Relaxed structures from a DFT study of one Sr atom on free-standing pristine monolayer 1T-ZrS2

They can include metastable forms and reference structures, such as a clean host or a free molecule. Learned potentials proposed many of the starting structures, and made any amorphous part.

A slab (S32SrZr16), relaxed in r2SCAN+rVV10:
49
Lattice="14.7135 0 0 -7.3568 12.7423 0 0 0 17" pbc="T T F"
S 0.948 2.671 6.177
S 4.631 2.674 6.224
S 8.239 2.676 6.225
S 11.925 2.67 6.176
S -0.92 5.838 6.223
S 2.771 5.831 6.246
S 6.438 5.801 6.223
S 10.097 5.833 6.248
S -2.764 9.028 6.224
S 0.919 9.028 6.221
S 4.598 8.994 6.174
S 8.274 8.993 6.176
S -4.572 12.23 6.176
S -0.923 12.232 6.247
S 2.729 12.231 6.174
S 6.437 12.213 6.168
Zr -0.92 1.651 7.513
Zr -6.391 11.122 7.511
Zr 4.547 11.123 7.509
Zr 2.823 1.633 7.621
Zr 10.046 1.632 7.619
Zr 6.434 7.886 7.619
Zr 6.435 1.592 7.724
Zr -2.768 4.792 7.664
Zr 0.924 4.793 7.671
Zr 4.592 4.78 7.716
Zr 8.277 4.781 7.723
Zr -4.592 7.954 7.67
Zr -0.923 7.965 7.657
Zr 2.75 7.954 7.665
Zr 0.902 11.149 7.664
Zr -2.747 11.151 7.667
S 0.915 0.53 9.082
S 4.571 0.529 9.135
S 8.3 0.528 9.133
S 11.956 0.53 9.08
S -0.923 3.671 9.082
S 2.744 3.699 9.134
S 10.129 3.696 9.134
S -2.762 6.901 9.125
S 0.921 6.904 9.124
S 4.606 6.925 9.131
S 8.263 6.926 9.134
S -4.641 10.113 9.082
S -0.921 10.092 9.124
S 2.797 10.112 9.079
S 6.434 10.092 9.08
S 6.434 3.718 9.158
Sr 6.434 12.212 10.832

A slab (S32SrZr16), relaxed in r2SCAN+rVV10:
49
Lattice="14.7135 0 0 -7.3568 12.7423 0 0 0 17" pbc="T T F"
S 8.275 8.959 6.14
S -4.55 12.255 6.107
S 6.388 12.254 6.105
S 0.919 2.651 6.204
S 4.652 2.672 6.249
S 11.897 2.673 6.248
S -0.938 5.833 6.229
S 2.774 5.833 6.227
S 6.454 5.796 6.234
S 10.096 5.797 6.234
S -2.766 9.026 6.211
S 0.918 9.043 6.231
S 4.602 9.025 6.209
S -0.889 12.262 6.224
S 2.724 12.262 6.222
S 8.275 2.659 6.301
Zr -6.439 11.151 7.314
Zr 2.807 1.634 7.598
Zr 13.742 1.634 7.593
Zr 6.422 7.895 7.612
Zr 10.127 7.895 7.612
Zr -2.691 11.174 7.597
Zr 4.526 11.173 7.594
Zr -2.757 4.781 7.712
Zr 0.918 4.789 7.653
Zr 4.593 4.78 7.712
Zr -0.916 7.966 7.653
Zr 2.751 7.965 7.652
Zr 0.917 11.145 7.696
Zr 6.456 1.603 7.757
Zr 10.093 1.602 7.758
Zr 8.274 4.757 7.761
S 0.917 0.476 9.031
S -4.649 10.124 9.038
S 6.481 10.123 9.036
S 4.549 0.503 9.118
S 12.001 0.502 9.115
S -0.909 3.682 9.121
S 2.745 3.683 9.122
S -2.775 6.928 9.115
S 0.918 6.901 9.11
S 4.609 6.928 9.114
S 8.274 6.955 9.127
S -0.95 10.09 9.119
S 2.785 10.09 9.117
S 8.275 0.509 9.185
S 6.419 3.72 9.204
S 10.129 3.72 9.203
Sr 8.272 11.148 10.895

A slab (S32SrZr16), relaxed in r2SCAN+rVV10:
49
Lattice="14.7135 0 0 -7.3568 12.7423 0 0 0 17" pbc="T T F"
S 0.854 2.693 6.173
S 4.59 2.694 6.178
S 8.275 2.698 6.225
S 11.881 2.702 6.231
S 10.081 5.822 6.23
S -0.976 5.853 6.25
S 2.721 5.86 6.223
S 6.417 5.854 6.248
S -2.798 9.016 6.174
S 8.242 9.015 6.18
S 0.879 9.051 6.223
S 4.564 9.051 6.223
S -4.637 12.235 6.167
S -0.929 12.252 6.176
S 2.722 12.255 6.247
S 6.374 12.254 6.177
Zr 2.72 1.671 7.512
Zr -2.751 11.145 7.513
Zr 8.186 11.143 7.511
Zr 6.464 1.654 7.622
Zr 13.686 1.654 7.617
Zr 10.075 7.909 7.621
Zr 10.073 1.612 7.725
Zr 0.875 4.814 7.665
Zr 4.565 4.812 7.669
Zr 8.232 4.801 7.727
Zr 11.916 4.803 7.729
Zr -0.951 7.977 7.665
Zr 2.719 7.987 7.656
Zr 6.388 7.972 7.672
Zr 0.891 11.173 7.666
Zr 4.541 11.17 7.669
S 8.21 0.549 9.135
S 0.882 0.551 9.079
S 4.556 0.553 9.083
S 11.941 0.551 9.135
S -0.944 3.716 9.134
S 2.717 3.691 9.082
S 6.38 3.719 9.137
S -2.81 6.95 9.135
S 0.876 6.923 9.124
S 4.557 6.924 9.124
S 8.246 6.949 9.138
S -4.639 10.114 9.082
S -1.001 10.133 9.082
S 2.717 10.112 9.124
S 6.437 10.134 9.082
S 10.075 3.738 9.165
Sr -4.637 12.235 10.833

A slab (S32SrZr16), relaxed in r2SCAN+rVV10:
49
Lattice="14.7135 0 0 -7.3568 12.7423 0 0 0 17" pbc="T T F"
Sr 4.593 11.152 6.109
S -0.91 5.836 7.802
S 10.097 5.836 7.805
S -2.763 9.043 7.806
S 0.897 2.628 7.881
S 8.291 2.628 7.882
S 11.951 2.603 7.891
S 4.595 2.656 7.897
S 2.769 5.873 7.882
S 6.42 5.873 7.88
S 0.962 9.053 7.892
S 8.228 9.053 7.895
S -4.635 12.21 7.881
S -0.89 12.212 7.883
S 4.598 9.088 7.968
S 2.809 12.182 7.968
S 6.383 12.181 7.968
Zr -2.763 4.802 9.245
Zr -0.943 7.955 9.248
Zr 6.425 1.601 9.35
Zr 0.921 4.778 9.292
Zr 8.271 4.779 9.294
Zr -4.581 7.954 9.251
Zr -2.761 11.155 9.295
Zr 2.765 1.597 9.353
Zr -0.907 1.664 9.4
Zr 10.096 1.667 9.401
Zr 4.597 4.769 9.35
Zr 2.704 7.918 9.401
Zr 6.489 7.916 9.403
Zr -6.37 11.127 9.402
Zr 0.847 11.129 9.399
Zr 4.597 11.151 9.701
S -2.758 6.901 10.697
S 0.916 0.531 10.786
S 4.598 0.514 10.778
S 8.278 0.53 10.784
S 2.743 3.726 10.777
S 6.451 3.725 10.778
S -0.936 3.766 10.769
S 10.134 3.766 10.776
S 0.869 6.89 10.77
S 4.597 6.904 10.786
S 8.328 6.891 10.774
S -4.564 10.048 10.774
S -0.952 10.048 10.776
S 11.958 0.601 10.883
S 2.699 10.05 10.883
S 6.496 10.054 10.891

A slab (S32SrZr16), relaxed in r2SCAN+rVV10:
49
Lattice="14.7135 0 0 -7.3568 12.7423 0 0 0 17" pbc="T T F"
Sr 6.437 10.088 6.168
S -0.922 5.842 7.837
S 0.906 2.632 7.866
S 11.964 2.633 7.864
S 4.593 2.657 7.874
S 8.275 2.659 7.875
S 2.771 5.863 7.864
S 6.436 5.888 7.917
S 10.097 5.862 7.865
S -2.787 9.03 7.864
S 0.942 9.03 7.861
S 4.599 9.029 7.918
S 8.272 9.028 7.918
S -4.642 12.189 7.918
S -0.923 12.211 7.874
S 2.798 12.189 7.916
S 6.435 12.209 7.92
Zr 2.765 1.605 9.333
Zr 6.436 1.595 9.343
Zr 10.104 1.607 9.329
Zr 0.92 4.779 9.274
Zr 4.59 4.768 9.33
Zr 8.281 4.77 9.334
Zr 11.948 4.78 9.274
Zr -0.923 7.969 9.275
Zr -2.747 11.152 9.33
Zr 0.901 11.151 9.326
Zr -0.921 1.673 9.383
Zr -4.532 7.928 9.381
Zr 2.69 7.927 9.379
Zr 6.435 7.909 9.487
Zr -6.392 11.178 9.489
Zr 4.546 11.18 9.487
S 2.741 3.728 10.75
S 4.593 0.529 10.776
S 8.279 0.529 10.775
S 0.916 0.564 10.826
S 11.955 0.564 10.823
S 6.435 3.72 10.776
S 10.132 3.725 10.751
S -0.92 3.759 10.771
S -2.724 6.881 10.775
S 0.884 6.881 10.772
S 4.567 6.886 10.824
S 8.303 6.886 10.825
S -4.57 10.07 10.823
S -0.92 10.069 10.75
S 2.729 10.069 10.82
S 6.434 10.088 10.832
